Relaxed structures from a DFT study of F on C's site at the Si core of the basal 30° Shockley partial in SiC (P63mc)

They can include metastable forms and reference structures, such as a clean host or a free molecule. Learned potentials proposed many of the starting structures, and made any amorphous part.

The defect in the perfect supercell (C447FSi448, net moment 1 μB), relaxed in r2SCAN:
896
Lattice="18.6574 -20.1532 -1.5388 18.6574 20.1532 1.5388 0 0 12.3107" pbc="T T T"
Si 17.745 -17.598 0
C 17.758 -15.721 0
Si 15.982 -15.103 0
Si 21.318 -15.126 0
C 15.988 -13.219 0
C 21.321 -13.235 0
Si 14.211 -12.591 0
Si 19.546 -12.597 0
Si 24.875 -12.604 0
C 14.215 -10.698 0
C 19.547 -10.703 0
C 24.877 -10.707 0
Si 10.663 -10.079 0
Si 15.993 -10.076 0
Si 21.324 -10.081 0
Si 26.654 -10.082 0
C 10.666 -8.191 0
C 15.995 -8.188 0
C 21.325 -8.192 0
C 26.655 -8.192 0
Si 7.117 -7.568 -0.001
Si 12.442 -7.558 0
Si 17.772 -7.558 0
Si 23.102 -7.561 0
Si 28.432 -7.56 0
C 7.126 -5.676 -0.002
C 12.445 -5.664 0
C 17.773 -5.663 0
C 23.102 -5.666 0
C 28.432 -5.665 0
Si 5.352 -5.059 -0.001
Si 10.669 -5.042 -0.001
Si 15.996 -5.039 0
Si 21.325 -5.041 0
Si 26.655 -5.042 0
Si 31.988 -5.038 0
C 5.368 -3.173 -0.007
C 10.671 -3.154 -0.001
C 15.996 -3.151 0
C 21.324 -3.153 0
C 26.653 -3.153 0
C 31.986 -3.148 0
Si 3.6 -2.558 -0.012
Si 8.895 -2.525 -0.001
Si 14.22 -2.52 0
Si 19.548 -2.521 0
Si 24.876 -2.522 0
Si 30.206 -2.519 0
C 3.591 -0.667 -0.025
C 8.891 -0.63 -0.001
C 14.218 -0.625 0
C 19.546 -0.626 0
C 24.873 -0.627 0
C 30.195 -0.625 -0.001
C 35.461 -0.614 -0.026
Si 10.666 -0.004 0
Si 15.994 -0.001 0
Si 21.322 -0.003 0
Si 26.648 -0.003 0
Si 20.423 -17.653 1.533
C 20.429 -15.753 1.535
C 15.098 -15.731 1.54
Si 18.653 -15.113 1.542
C 13.324 -13.224 1.539
C 18.656 -13.225 1.54
C 23.985 -13.238 1.537
Si 16.879 -12.592 1.539
Si 22.21 -12.602 1.538
C 11.55 -10.701 1.539
C 16.881 -10.699 1.539
C 22.212 -10.706 1.538
Si 13.327 -10.075 1.539
Si 18.659 -10.077 1.539
Si 23.989 -10.082 1.538
C 8.003 -8.197 1.539
C 13.33 -8.188 1.539
C 18.66 -8.189 1.539
C 23.99 -8.193 1.539
C 29.322 -8.19 1.539
Si 9.779 -7.562 1.539
Si 15.107 -7.557 1.539
Si 20.437 -7.559 1.539
Si 25.767 -7.561 1.539
C 9.784 -5.668 1.539
C 15.108 -5.663 1.539
C 20.437 -5.665 1.539
C 25.767 -5.666 1.539
C 31.099 -5.662 1.539
Si 8.009 -5.049 1.539
Si 13.332 -5.04 1.539
Si 18.661 -5.04 1.539
Si 23.99 -5.042 1.539
Si 29.321 -5.04 1.539
C 8.012 -3.16 1.539
C 13.333 -3.151 1.539
C 18.66 -3.151 1.539
C 23.989 -3.153 1.539
C 29.319 -3.151 1.539
Si 6.238 -2.534 1.539
Si 11.557 -2.522 1.539
Si 16.884 -2.52 1.539
Si 22.212 -2.521 1.539
Si 27.541 -2.521 1.539
Si 32.873 -2.515 1.539
C 6.23 -0.639 1.539
C 11.554 -0.627 1.539
C 16.882 -0.625 1.539
C 22.21 -0.627 1.539
C 27.536 -0.626 1.539
C 32.847 -0.62 1.539
Si 2.706 -0.154 1.539
F 0.132 -0.135 1.539
Si 8.003 -0.009 1.539
Si 13.329 -0.002 1.539
Si 18.658 -0.002 1.539
Si 23.985 -0.003 1.539
Si 29.31 -0.001 1.539
Si 34.605 0.014 1.539
C 2.622 1.798 1.539
C 7.995 1.881 1.539
C 13.328 1.887 1.539
C 18.657 1.887 1.539
C 23.985 1.886 1.539
C 29.311 1.888 1.539
C 34.635 1.899 1.539
Si 4.415 2.471 1.539
Si 9.772 2.515 1.539
Si 15.104 2.519 1.539
Si 20.433 2.518 1.539
Si 25.761 2.517 1.539
Si 31.087 2.52 1.539
C 4.43 4.384 1.539
C 9.772 4.41 1.539
C 15.104 4.414 1.539
C 20.433 4.412 1.539
C 25.762 4.411 1.539
C 31.091 4.415 1.539
Si 7.994 5.031 1.539
Si 13.327 5.037 1.539
Si 18.657 5.037 1.539
Si 23.986 5.035 1.539
Si 29.314 5.037 1.539
C 7.995 6.921 1.539
C 13.328 6.926 1.539
C 18.658 6.926 1.539
C 23.988 6.923 1.538
C 29.317 6.925 1.539
Si 11.551 7.556 1.539
Si 16.881 7.558 1.539
Si 22.211 7.554 1.539
Si 27.541 7.554 1.539
C 22.214 9.448 1.538
C 27.544 9.448 1.538
C 11.552 9.451 1.539
C 16.883 9.454 1.539
Si 13.329 10.077 1.539
Si 18.66 10.076 1.539
Si 23.993 10.066 1.537
C 13.331 11.966 1.539
C 18.662 11.966 1.54
C 23.998 11.951 1.535
Si 15.108 12.6 1.54
Si 20.441 12.59 1.538
C 15.11 14.496 1.54
C 20.448 14.483 1.54
Si 16.895 17.645 1.542
C 18.619 -18.202 1.567
Si 18.678 15.134 1.552
C 18.694 17.042 1.561
Si 17.74 -17.601 3.107
C 17.757 -15.717 3.088
Si 15.981 -15.102 3.081
Si 21.32 -15.122 3.075
C 15.987 -13.218 3.079
C 21.321 -13.232 3.076
Si 14.211 -12.59 3.078
Si 19.546 -12.594 3.078
Si 24.875 -12.603 3.076
C 14.215 -10.698 3.078
C 19.547 -10.701 3.077
C 24.877 -10.707 3.077
Si 10.663 -10.079 3.078
Si 15.993 -10.075 3.078
Si 21.325 -10.08 3.077
Si 26.654 -10.082 3.077
C 10.666 -8.191 3.078
C 15.995 -8.187 3.078
C 21.325 -8.191 3.077
C 26.655 -8.192 3.077
Si 7.117 -7.568 3.079
Si 12.442 -7.558 3.078
Si 17.772 -7.557 3.078
Si 23.102 -7.561 3.077
Si 28.432 -7.56 3.078
C 7.126 -5.676 3.08
C 12.445 -5.664 3.078
C 17.773 -5.663 3.078
C 23.102 -5.666 3.078
C 28.432 -5.665 3.078
Si 5.352 -5.059 3.078
Si 10.669 -5.042 3.078
Si 15.996 -5.039 3.078
Si 21.325 -5.041 3.078
Si 26.655 -5.042 3.078
Si 31.988 -5.038 3.078
C 5.368 -3.173 3.085
C 10.671 -3.154 3.078
C 15.996 -3.151 3.078
C 21.324 -3.152 3.078
C 26.653 -3.153 3.078
C 31.986 -3.148 3.077
Si 3.6 -2.558 3.09
Si 8.895 -2.525 3.079
Si 14.22 -2.52 3.078
Si 19.548 -2.521 3.078
Si 24.876 -2.522 3.078
Si 30.206 -2.519 3.078
C 3.591 -0.667 3.103
C 8.891 -0.63 3.079
C 14.218 -0.625 3.078
C 19.546 -0.626 3.078
C 24.873 -0.627 3.078
C 30.195 -0.625 3.079
C 35.461 -0.614 3.104
Si 5.348 -0.015 3.081
Si 10.666 -0.004 3.078
Si 15.994 -0.001 3.078
Si 21.322 -0.003 3.078
Si 26.648 -0.003 3.078
Si 31.966 0.004 3.081
C 5.325 1.872 3.078
C 10.662 1.885 3.078
C 15.992 1.888 3.078
C 21.321 1.886 3.078
C 26.649 1.886 3.078
C 31.973 1.891 3.079
Si 7.103 2.511 3.076
Si 12.439 2.518 3.078
Si 17.769 2.519 3.078
Si 23.097 2.517 3.078
Si 28.424 2.518 3.078
Si 33.746 2.53 3.084
C 7.104 4.406 3.077
C 12.438 4.413 3.078
C 17.769 4.413 3.078
C 23.098 4.411 3.078
C 28.427 4.413 3.078
Si 5.325 5.023 3.074
Si 10.661 5.035 3.078
Si 15.992 5.038 3.078
Si 21.322 5.036 3.078
Si 26.65 5.035 3.078
Si 31.977 5.042 3.078
C 10.662 6.924 3.078
C 15.993 6.927 3.078
C 21.322 6.924 3.078
C 26.653 6.923 3.078
Si 8.884 7.553 3.077
Si 14.216 7.558 3.078
Si 19.546 7.557 3.078
Si 24.876 7.553 3.078
Si 30.205 7.558 3.078
C 8.886 9.448 3.078
C 24.879 9.446 3.078
C 14.218 9.454 3.078
C 19.548 9.451 3.078
Si 10.663 10.074 3.078
Si 15.995 10.079 3.078
Si 21.326 10.072 3.078
Si 26.656 10.07 3.078
C 15.998 11.97 3.078
C 21.331 11.959 3.078
Si 12.441 12.596 3.078
Si 17.776 12.602 3.078
Si 23.118 12.573 3.078
C 17.779 14.501 3.078
C 23.137 14.452 3.078
Si 16.001 15.121 3.078
Si 21.366 15.066 3.078
C 21.435 16.914 3.078
C 16.002 17.016 3.078
Si 19.728 17.623 3.078
Si 37.12 0.14 3.288
Si 18.641 -20.136 4.619
C 18.648 -18.252 4.623
Si 20.429 -17.633 4.619
C 15.094 -15.73 4.619
C 20.43 -15.739 4.616
Si 18.654 -15.104 4.621
C 13.323 -13.223 4.617
C 18.657 -13.219 4.618
C 23.987 -13.232 4.616
Si 16.879 -12.59 4.617
Si 22.211 -12.6 4.616
C 11.55 -10.701 4.617
C 16.881 -10.697 4.617
C 22.212 -10.705 4.616
Si 13.327 -10.075 4.617
Si 18.659 -10.076 4.616
Si 23.989 -10.082 4.616
C 8.003 -8.195 4.619
C 13.33 -8.188 4.617
C 18.66 -8.188 4.616
C 23.99 -8.193 4.616
C 29.322 -8.19 4.616
Si 9.779 -7.561 4.617
Si 15.107 -7.557 4.617
Si 20.437 -7.559 4.616
Si 25.767 -7.561 4.616
C 9.783 -5.667 4.618
C 15.108 -5.663 4.617
C 20.437 -5.665 4.616
C 25.767 -5.666 4.616
C 31.099 -5.662 4.616
Si 8.008 -5.045 4.618
Si 13.332 -5.04 4.617
Si 18.661 -5.04 4.616
Si 23.99 -5.042 4.616
Si 29.321 -5.041 4.616
C 8.012 -3.157 4.62
C 13.333 -3.151 4.617
C 18.66 -3.151 4.616
C 23.989 -3.153 4.616
C 29.319 -3.152 4.617
Si 6.239 -2.529 4.622
Si 11.557 -2.521 4.617
Si 16.884 -2.52 4.617
Si 22.212 -2.521 4.616
Si 27.541 -2.521 4.617
Si 32.873 -2.517 4.617
C 0.884 -0.614 4.59
C 6.232 -0.634 4.623
C 11.554 -0.626 4.617
C 16.882 -0.625 4.617
C 22.209 -0.627 4.616
C 27.535 -0.627 4.617
C 32.842 -0.622 4.627
Si 2.673 -0.004 4.604
Si 8.004 -0.006 4.619
Si 13.33 -0.002 4.617
Si 18.658 -0.002 4.616
Si 23.985 -0.003 4.616
Si 29.309 -0.001 4.618
Si 34.603 0.013 4.646
C 2.659 1.881 4.614
C 7.995 1.883 4.616
C 13.328 1.887 4.617
C 18.657 1.887 4.617
C 23.985 1.886 4.616
C 29.311 1.888 4.617
C 34.626 1.902 4.627
Si 4.439 2.511 4.615
Si 9.772 2.516 4.616
Si 15.104 2.519 4.617
Si 20.433 2.518 4.617
Si 25.76 2.517 4.616
Si 31.086 2.522 4.618
C 4.439 4.406 4.617
C 9.772 4.411 4.616
C 15.104 4.414 4.617
C 20.433 4.412 4.617
C 25.762 4.411 4.616
C 31.09 4.416 4.617
Si 7.994 5.032 4.616
Si 13.327 5.037 4.617
Si 18.657 5.037 4.617
Si 23.986 5.035 4.617
Si 29.314 5.038 4.617
C 7.995 6.921 4.616
C 13.328 6.926 4.617
C 18.658 6.926 4.617
C 23.988 6.923 4.617
C 29.317 6.926 4.617
Si 11.55 7.556 4.617
Si 16.881 7.558 4.617
Si 22.211 7.554 4.617
Si 27.54 7.555 4.617
C 22.214 9.448 4.617
C 27.544 9.448 4.617
C 11.552 9.451 4.617
C 16.883 9.454 4.616
Si 13.329 10.077 4.616
Si 18.66 10.076 4.616
Si 23.992 10.066 4.619
C 13.331 11.966 4.616
C 18.662 11.966 4.616
C 23.998 11.951 4.621
Si 15.108 12.6 4.616
Si 20.441 12.59 4.617
C 15.11 14.496 4.615
C 20.448 14.483 4.615
Si 18.678 15.134 4.604
C 18.694 17.042 4.594
Si 16.895 17.645 4.613
C 17.782 14.504 6.148
Si 19.556 17.639 6.145
Si 17.761 -17.621 6.155
C 17.762 -15.729 6.155
Si 15.985 -15.106 6.155
Si 21.321 -15.118 6.155
C 15.989 -13.22 6.155
C 21.322 -13.229 6.155
Si 14.212 -12.591 6.155
Si 19.547 -12.591 6.155
Si 24.876 -12.601 6.155
C 14.216 -10.698 6.155
C 19.548 -10.698 6.155
C 24.877 -10.706 6.155
Si 10.663 -10.078 6.156
Si 15.993 -10.075 6.155
Si 21.325 -10.079 6.155
Si 26.654 -10.081 6.155
C 10.666 -8.19 6.156
C 15.995 -8.187 6.155
C 21.326 -8.19 6.155
C 26.656 -8.192 6.155
Si 7.113 -7.562 6.156
Si 12.442 -7.558 6.156
Si 17.772 -7.557 6.155
Si 23.102 -7.561 6.155
Si 28.433 -7.56 6.155
C 7.115 -5.667 6.156
C 12.445 -5.664 6.156
C 17.773 -5.663 6.155
C 23.102 -5.666 6.155
C 28.433 -5.665 6.155
Si 5.338 -5.044 6.155
Si 10.669 -5.041 6.156
Si 15.996 -5.039 6.155
Si 21.326 -5.041 6.155
Si 26.655 -5.042 6.155
Si 31.988 -5.039 6.155
C 5.338 -3.155 6.156
C 10.671 -3.153 6.157
C 15.996 -3.151 6.155
C 21.324 -3.152 6.155
C 26.653 -3.153 6.155
C 31.987 -3.15 6.155
Si 3.56 -2.523 6.156
Si 8.895 -2.523 6.157
Si 14.22 -2.52 6.155
Si 19.548 -2.521 6.155
Si 24.876 -2.522 6.155
Si 30.206 -2.52 6.156
C 3.547 -0.628 6.153
C 8.891 -0.628 6.158
C 14.218 -0.625 6.155
C 19.546 -0.626 6.155
C 24.872 -0.627 6.155
C 30.193 -0.625 6.159
C 35.526 -0.62 6.159
Si 5.331 -0.007 6.154
Si 10.666 -0.003 6.157
Si 15.994 -0.001 6.155
Si 21.322 -0.003 6.155
Si 26.647 -0.003 6.155
Si 31.963 0.003 6.163
C 5.328 1.882 6.154
C 10.662 1.886 6.155
C 15.993 1.888 6.155
C 21.321 1.886 6.155
C 26.647 1.886 6.155
C 31.969 1.891 6.159
Si 7.106 2.514 6.154
Si 12.439 2.518 6.155
Si 17.769 2.519 6.155
Si 23.097 2.517 6.155
Si 28.422 2.519 6.155
Si 33.742 2.531 6.161
C 7.106 4.409 6.155
C 12.438 4.413 6.155
C 17.769 4.414 6.155
C 23.098 4.411 6.155
C 28.426 4.413 6.155
Si 5.329 5.032 6.155
Si 10.661 5.035 6.155
Si 15.992 5.038 6.155
Si 21.321 5.036 6.155
Si 26.65 5.035 6.155
Si 31.976 5.043 6.157
C 10.661 6.924 6.155
C 15.993 6.927 6.155
C 21.322 6.924 6.156
C 26.652 6.923 6.156
Si 8.884 7.553 6.155
Si 14.216 7.558 6.155
Si 19.546 7.557 6.155
Si 24.876 7.553 6.156
Si 30.204 7.558 6.156
C 8.886 9.449 6.155
C 24.88 9.446 6.157
C 14.218 9.454 6.155
C 19.548 9.452 6.155
Si 10.663 10.074 6.155
Si 15.995 10.079 6.155
Si 21.326 10.072 6.156
Si 26.656 10.071 6.157
C 15.998 11.97 6.154
C 21.328 11.96 6.156
Si 12.441 12.596 6.155
Si 17.776 12.603 6.152
Si 23.106 12.588 6.156
C 23.11 14.482 6.155
Si 16 15.119 6.153
Si 21.332 15.105 6.156
C 16.003 17.008 6.151
C 21.332 16.995 6.157
Si 18.641 -20.136 7.692
C 18.648 -18.252 7.688
Si 20.429 -17.633 7.692
C 15.094 -15.73 7.691
C 20.43 -15.739 7.695
Si 18.654 -15.104 7.69
C 13.323 -13.223 7.694
C 18.657 -13.219 7.692
C 23.987 -13.232 7.695
Si 16.879 -12.59 7.694
Si 22.211 -12.6 7.695
C 11.551 -10.701 7.694
C 16.881 -10.697 7.694
C 22.212 -10.705 7.695
Si 13.327 -10.075 7.694
Si 18.659 -10.076 7.694
Si 23.989 -10.082 7.695
C 8.001 -8.192 7.694
C 13.33 -8.188 7.694
C 18.66 -8.188 7.694
C 23.99 -8.193 7.694
C 29.322 -8.19 7.694
Si 9.778 -7.56 7.694
Si 15.107 -7.557 7.694
Si 20.437 -7.559 7.694
Si 25.767 -7.561 7.694
C 9.78 -5.665 7.694
C 15.109 -5.663 7.694
C 20.437 -5.665 7.694
C 25.767 -5.666 7.694
C 31.1 -5.663 7.694
Si 8.003 -5.043 7.694
Si 13.333 -5.039 7.694
Si 18.661 -5.04 7.694
Si 23.99 -5.042 7.694
Si 29.321 -5.041 7.694
C 8.003 -3.154 7.694
C 13.334 -3.151 7.694
C 18.66 -3.151 7.694
C 23.989 -3.153 7.694
C 29.319 -3.153 7.694
Si 6.226 -2.524 7.694
Si 11.558 -2.521 7.694
Si 16.884 -2.52 7.694
Si 22.212 -2.521 7.694
Si 27.54 -2.522 7.694
Si 32.874 -2.518 7.694
C 0.883 -0.617 7.694
C 6.219 -0.63 7.694
C 11.556 -0.626 7.694
C 16.882 -0.625 7.694
C 22.209 -0.627 7.694
C 27.532 -0.627 7.694
C 32.863 -0.622 7.694
Si 2.665 0.001 7.694
Si 7.998 -0.005 7.694
Si 13.331 -0.001 7.694
Si 18.658 -0.002 7.694
Si 23.985 -0.003 7.694
Si 29.305 -0.001 7.694
Si 34.637 0.007 7.694
C 2.662 1.887 7.694
C 7.995 1.884 7.694
C 13.328 1.888 7.694
C 18.657 1.887 7.694
C 23.984 1.886 7.694
C 29.307 1.888 7.694
C 34.639 1.897 7.694
Si 4.44 2.513 7.694
Si 9.772 2.516 7.694
Si 15.104 2.519 7.694
Si 20.433 2.518 7.694
Si 25.76 2.517 7.694
Si 31.081 2.522 7.694
C 4.44 4.409 7.694
C 9.772 4.411 7.694
C 15.104 4.414 7.694
C 20.433 4.412 7.694
C 25.762 4.411 7.694
C 31.087 4.417 7.694
Si 7.995 5.033 7.694
Si 13.327 5.037 7.694
Si 18.657 5.037 7.694
Si 23.985 5.035 7.694
Si 29.312 5.038 7.694
C 7.995 6.922 7.694
C 13.327 6.926 7.694
C 18.657 6.926 7.694
C 23.987 6.923 7.695
C 29.316 6.926 7.694
Si 11.55 7.556 7.694
Si 16.881 7.558 7.694
Si 22.211 7.555 7.694
Si 27.54 7.555 7.695
C 22.213 9.449 7.695
C 27.544 9.449 7.695
C 11.552 9.451 7.694
C 16.882 9.454 7.694
Si 13.329 10.076 7.694
Si 18.659 10.078 7.694
Si 23.991 10.071 7.695
C 13.331 11.966 7.694
C 18.661 11.968 7.693
C 23.993 11.96 7.695
Si 15.108 12.598 7.694
Si 20.439 12.594 7.695
C 15.11 14.493 7.693
C 20.44 14.489 7.695
Si 18.666 15.12 7.692
C 18.666 17.013 7.69
Si 16.884 17.637 7.695
Si 17.74 -17.601 9.203
C 17.757 -15.717 9.222
Si 15.981 -15.102 9.229
Si 21.32 -15.122 9.236
C 15.987 -13.218 9.232
C 21.321 -13.232 9.234
Si 14.211 -12.591 9.233
Si 19.546 -12.594 9.233
Si 24.875 -12.603 9.235
C 14.215 -10.698 9.233
C 19.547 -10.701 9.233
C 24.877 -10.707 9.234
Si 10.663 -10.079 9.233
Si 15.993 -10.075 9.233
Si 21.325 -10.08 9.233
Si 26.654 -10.082 9.233
C 10.666 -8.191 9.232
C 15.995 -8.187 9.233
C 21.325 -8.191 9.233
C 26.655 -8.192 9.233
Si 7.113 -7.562 9.233
Si 12.442 -7.558 9.233
Si 17.772 -7.557 9.233
Si 23.102 -7.561 9.233
Si 28.433 -7.56 9.233
C 7.115 -5.667 9.233
C 12.445 -5.664 9.232
C 17.773 -5.663 9.233
C 23.102 -5.666 9.233
C 28.433 -5.665 9.233
Si 5.338 -5.044 9.233
Si 10.669 -5.041 9.232
Si 15.996 -5.039 9.233
Si 21.325 -5.041 9.233
Si 26.655 -5.042 9.233
Si 31.988 -5.039 9.234
C 5.338 -3.155 9.232
C 10.671 -3.153 9.232
C 15.996 -3.151 9.233
C 21.324 -3.152 9.233
C 26.653 -3.153 9.233
C 31.987 -3.15 9.233
Si 3.56 -2.523 9.233
Si 8.895 -2.523 9.231
Si 14.22 -2.52 9.233
Si 19.548 -2.521 9.233
Si 24.876 -2.522 9.233
Si 30.206 -2.52 9.233
C 3.547 -0.628 9.236
C 8.891 -0.628 9.231
C 14.218 -0.625 9.233
C 19.546 -0.626 9.233
C 24.872 -0.627 9.233
C 30.193 -0.625 9.23
C 35.526 -0.62 9.229
Si 5.331 -0.007 9.234
Si 10.666 -0.003 9.232
Si 15.994 -0.001 9.233
Si 21.322 -0.003 9.233
Si 26.647 -0.003 9.233
Si 31.963 0.003 9.226
C 5.328 1.882 9.234
C 10.662 1.886 9.233
C 15.992 1.888 9.233
C 21.321 1.886 9.233
C 26.647 1.886 9.233
C 31.97 1.891 9.229
Si 7.106 2.514 9.234
Si 12.439 2.518 9.233
Si 17.769 2.519 9.233
Si 23.097 2.517 9.233
Si 28.422 2.519 9.233
Si 33.742 2.53 9.228
C 7.106 4.409 9.233
C 12.438 4.413 9.233
C 17.769 4.414 9.233
C 23.097 4.411 9.233
C 28.425 4.413 9.233
Si 5.329 5.032 9.234
Si 10.661 5.035 9.233
Si 15.992 5.038 9.233
Si 21.321 5.036 9.233
Si 26.649 5.036 9.233
Si 31.976 5.043 9.232
C 10.661 6.924 9.233
C 15.993 6.927 9.233
C 21.322 6.925 9.233
C 26.652 6.924 9.233
Si 8.884 7.553 9.233
Si 14.216 7.558 9.233
Si 19.546 7.558 9.233
Si 24.876 7.554 9.233
Si 30.204 7.558 9.233
C 8.886 9.449 9.233
C 24.879 9.448 9.233
C 14.217 9.453 9.233
C 19.547 9.453 9.233
Si 10.663 10.074 9.233
Si 15.994 10.078 9.233
Si 21.325 10.074 9.233
Si 26.655 10.073 9.233
C 15.996 11.968 9.233
C 21.327 11.962 9.233
Si 12.442 12.595 9.233
Si 17.774 12.6 9.233
Si 23.104 12.592 9.233
C 17.776 14.497 9.233
C 23.105 14.487 9.233
Si 15.997 15.116 9.233
Si 21.329 15.113 9.233
C 15.995 17.004 9.233
C 21.327 17.003 9.233
Si 19.551 17.638 9.233
C 18.619 -18.202 10.744
Si 34.603 0.013 10.743
Si 20.423 -17.653 10.777
C 20.429 -15.753 10.775
C 15.098 -15.731 10.771
Si 18.653 -15.113 10.768
C 13.324 -13.224 10.772
C 18.656 -13.225 10.771
C 23.985 -13.238 10.774
Si 16.879 -12.592 10.771
Si 22.21 -12.602 10.773
C 11.551 -10.701 10.772
C 16.882 -10.699 10.772
C 22.212 -10.706 10.772
Si 13.327 -10.075 10.772
Si 18.659 -10.077 10.772
Si 23.989 -10.082 10.772
C 8.003 -8.195 10.77
C 13.33 -8.188 10.772
C 18.66 -8.189 10.772
C 23.99 -8.193 10.772
C 29.322 -8.19 10.772
Si 9.779 -7.561 10.771
Si 15.107 -7.557 10.772
Si 20.437 -7.559 10.772
Si 25.767 -7.561 10.772
C 9.783 -5.667 10.77
C 15.108 -5.663 10.772
C 20.437 -5.665 10.772
C 25.767 -5.666 10.772
C 31.099 -5.662 10.772
Si 8.008 -5.045 10.77
Si 13.332 -5.04 10.772
Si 18.661 -5.04 10.772
Si 23.99 -5.042 10.772
Si 29.321 -5.041 10.772
C 8.012 -3.157 10.768
C 13.333 -3.151 10.772
C 18.66 -3.151 10.772
C 23.989 -3.153 10.772
C 29.319 -3.152 10.772
Si 6.239 -2.529 10.767
Si 11.557 -2.521 10.771
Si 16.884 -2.52 10.772
Si 22.212 -2.521 10.772
Si 27.541 -2.521 10.772
Si 32.873 -2.517 10.772
C 0.883 -0.614 10.799
C 6.232 -0.634 10.766
C 11.554 -0.626 10.771
C 16.882 -0.625 10.772
C 22.209 -0.627 10.772
C 27.535 -0.627 10.771
C 32.842 -0.622 10.761
Si 2.673 -0.004 10.784
Si 8.004 -0.006 10.769
Si 13.33 -0.001 10.772
Si 18.658 -0.002 10.772
Si 23.985 -0.003 10.772
Si 29.309 -0.001 10.771
C 2.659 1.881 10.774
C 7.995 1.883 10.773
C 13.328 1.887 10.772
C 18.657 1.887 10.772
C 23.985 1.886 10.772
C 29.311 1.888 10.771
C 34.626 1.902 10.762
Si 4.439 2.511 10.773
Si 9.772 2.516 10.773
Si 15.104 2.519 10.772
Si 20.433 2.518 10.772
Si 25.76 2.517 10.772
Si 31.086 2.522 10.77
C 4.439 4.406 10.772
C 9.772 4.411 10.772
C 15.104 4.414 10.772
C 20.433 4.412 10.772
C 25.762 4.411 10.772
C 31.09 4.416 10.771
Si 7.994 5.032 10.773
Si 13.327 5.037 10.772
Si 18.657 5.037 10.772
Si 23.986 5.035 10.772
Si 29.314 5.038 10.772
C 7.995 6.921 10.773
C 13.328 6.926 10.772
C 18.657 6.926 10.772
C 23.987 6.923 10.771
C 29.317 6.926 10.772
Si 11.55 7.556 10.772
Si 16.881 7.558 10.772
Si 22.211 7.555 10.772
Si 27.541 7.555 10.772
C 22.213 9.449 10.771
C 27.544 9.449 10.771
C 11.552 9.451 10.772
C 16.882 9.454 10.772
Si 13.329 10.076 10.772
Si 18.659 10.078 10.773
Si 23.991 10.071 10.771
C 13.331 11.966 10.772
C 18.661 11.968 10.773
C 23.993 11.96 10.771
Si 15.108 12.598 10.773
Si 20.439 12.594 10.771
C 15.11 14.493 10.774
C 20.44 14.489 10.771
Si 18.666 15.12 10.774
C 18.666 17.013 10.776
Si 16.884 17.637 10.772
Si 37.121 0.14 12.102
Si 5.348 -0.015 12.308
Si 31.966 0.004 12.307
C 5.325 1.872 12.31
C 10.662 1.885 12.311
C 15.992 1.888 12.311
C 21.321 1.886 12.311
C 26.649 1.886 12.311
C 31.973 1.891 12.31
Si 7.103 2.511 12.312
Si 12.439 2.518 12.311
Si 17.769 2.519 12.311
Si 23.097 2.517 12.311
Si 28.424 2.518 12.311
Si 33.746 2.53 12.304
C 7.104 4.406 12.312
C 12.438 4.413 12.311
C 17.769 4.414 12.311
C 23.098 4.411 12.311
C 28.427 4.413 12.311
Si 5.325 5.023 12.314
Si 10.661 5.035 12.311
Si 15.992 5.038 12.311
Si 21.321 5.036 12.311
Si 26.65 5.035 12.311
Si 31.977 5.042 12.31
C 10.662 6.924 12.311
C 15.993 6.927 12.311
C 21.322 6.924 12.31
C 26.652 6.923 12.31
Si 8.884 7.553 12.311
Si 14.216 7.558 12.311
Si 19.546 7.557 12.311
Si 24.876 7.553 12.31
Si 30.205 7.558 12.311
C 8.886 9.448 12.311
C 24.88 9.446 12.309
C 14.218 9.454 12.311
C 19.548 9.452 12.311
Si 10.663 10.074 12.311
Si 15.995 10.079 12.311
Si 21.326 10.072 12.31
Si 26.656 10.071 12.309
C 15.998 11.97 12.312
C 21.328 11.96 12.31
Si 12.441 12.596 12.311
Si 17.776 12.603 12.314
Si 23.106 12.588 12.31
C 17.781 14.504 12.318
C 23.11 14.482 12.311
Si 16 15.119 12.313
Si 21.332 15.105 12.31
C 16.003 17.008 12.315
C 21.332 16.995 12.309
Si 19.556 17.639 12.321
